Relaxed structures: F-43m ThNiSn(110) on F-43m BAs(110)

1 cell of ThNiSn(110) on 2 of BAs(110), with [1-10] along [001]; the film is strained by +3.3% and +3.3% in the plane and −2.6% along its normal. The learned potential PET-MAD placed the film on the substrate, for up to three pairs of terminations. DFT then relaxed up to 6 Å on each side of the interface, with the rest of the substrate held and the rest of the film rigid, and the same atoms of each slab alone.

The interface (28 As, 28 B, 10 Ni, 10 Sn and 10 Th atoms), relaxed in r2SCAN+rVV10:
86
Lattice="0 4.7805 0 -6.7606 0 0 0 0 57.6" pbc="T T F"
As -3.384 1.116 6.551
As -0.004 1.116 6.551
B -5.073 2.119 7.078
B -1.693 2.119 7.078
As -5.071 3.611 8.393
As -1.69 3.611 8.393
B -3.381 4.776 8.377
B -0.001 4.776 8.377
As -6.758 1.188 10.079
As -3.378 1.188 10.079
B -5.068 2.383 10.096
B -1.688 2.383 10.096
B -3.38 0 11.771
B 0 0 11.771
As -5.07 3.585 11.771
As -1.69 3.585 11.771
As -3.38 1.195 13.461
As 0 1.195 13.461
B -5.07 2.39 13.461
B -1.69 2.39 13.461
B -3.38 0 15.151
B 0 0 15.151
As -5.07 3.585 15.151
As -1.69 3.585 15.151
As -3.38 1.195 16.841
As 0 1.195 16.841
B -5.07 2.39 16.841
B -1.69 2.39 16.841
B -3.38 0 18.532
B 0 0 18.532
As -5.07 3.585 18.532
As -1.69 3.585 18.532
As -3.38 1.195 20.222
As 0 1.195 20.222
B -5.07 2.39 20.222
B -1.69 2.39 20.222
B -3.38 0 21.912
B 0 0 21.912
As -5.07 3.585 21.912
As -1.69 3.585 21.912
As -3.38 1.195 23.602
As 0 1.195 23.602
B -5.07 2.39 23.602
B -1.69 2.39 23.602
B -6.758 0.009 25.303
As -5.078 3.581 25.311
As -1.68 3.591 25.295
B -3.381 4.766 25.251
As -3.368 1.213 26.92
As -0.009 1.175 27.039
B -5.072 2.368 27.002
B -1.681 2.389 26.965
B -3.354 4.623 28.35
B -0.033 4.736 28.713
As -1.698 3.463 28.782
As -5.046 3.578 28.751
Th -2.995 0.831 30.728
Sn -6.322 0.821 30.884
Ni -4.783 3.026 31.01
Ni -1.458 0.831 32.982
Sn -3.158 3.215 33.032
Th -6.566 3.2 33.071
Sn -6.549 0.822 35.292
Th -3.179 0.822 35.293
Ni -4.836 3.208 35.293
Ni -1.456 0.817 37.545
Th -6.56 3.212 37.545
Sn -3.169 3.213 37.544
Sn -6.549 0.822 39.796
Th -3.179 0.822 39.797
Ni -4.836 3.208 39.797
Ni -1.456 0.817 42.049
Th -6.56 3.212 42.048
Sn -3.169 3.213 42.047
Sn -6.549 0.822 44.299
Th -3.179 0.822 44.3
Ni -4.836 3.208 44.3
Ni -1.456 0.817 46.552
Th -6.56 3.212 46.552
Sn -3.169 3.213 46.551
Sn -6.518 0.822 48.803
Th -3.157 0.82 48.847
Ni -4.885 3.211 48.828
Ni -1.504 0.813 50.834
Th -6.522 3.213 50.969
Sn -3.038 3.211 51.078

The strained slab of F-43m ThNiSn(110) alone (10 Ni, 10 Sn and 10 Th atoms), relaxed in r2SCAN+rVV10:
30
Lattice="0 4.7805 0 -6.7606 0 0 0 0 33.6" pbc="T T F"
Sn -6.351 0.893 6.633
Th -3.086 0.893 6.728
Ni -4.74 3.28 6.958
Ni -1.504 0.893 8.85
Th -6.495 3.283 8.888
Sn -3.074 3.283 8.937
Sn -6.511 0.894 11.169
Th -3.141 0.893 11.17
Ni -4.798 3.279 11.17
Ni -1.418 0.889 13.422
Th -6.522 3.283 13.422
Sn -3.131 3.284 13.421
Sn -6.511 0.894 15.673
Th -3.141 0.893 15.673
Ni -4.798 3.279 15.674
Ni -1.418 0.889 17.925
Th -6.522 3.283 17.925
Sn -3.131 3.284 17.924
Sn -6.511 0.894 20.176
Th -3.141 0.893 20.177
Ni -4.798 3.279 20.177
Ni -1.418 0.889 22.429
Th -6.522 3.283 22.429
Sn -3.131 3.284 22.428
Sn -6.48 0.894 24.68
Th -3.119 0.892 24.724
Ni -4.847 3.283 24.705
Ni -1.466 0.885 26.711
Th -6.484 3.284 26.846
Sn -3 3.283 26.955
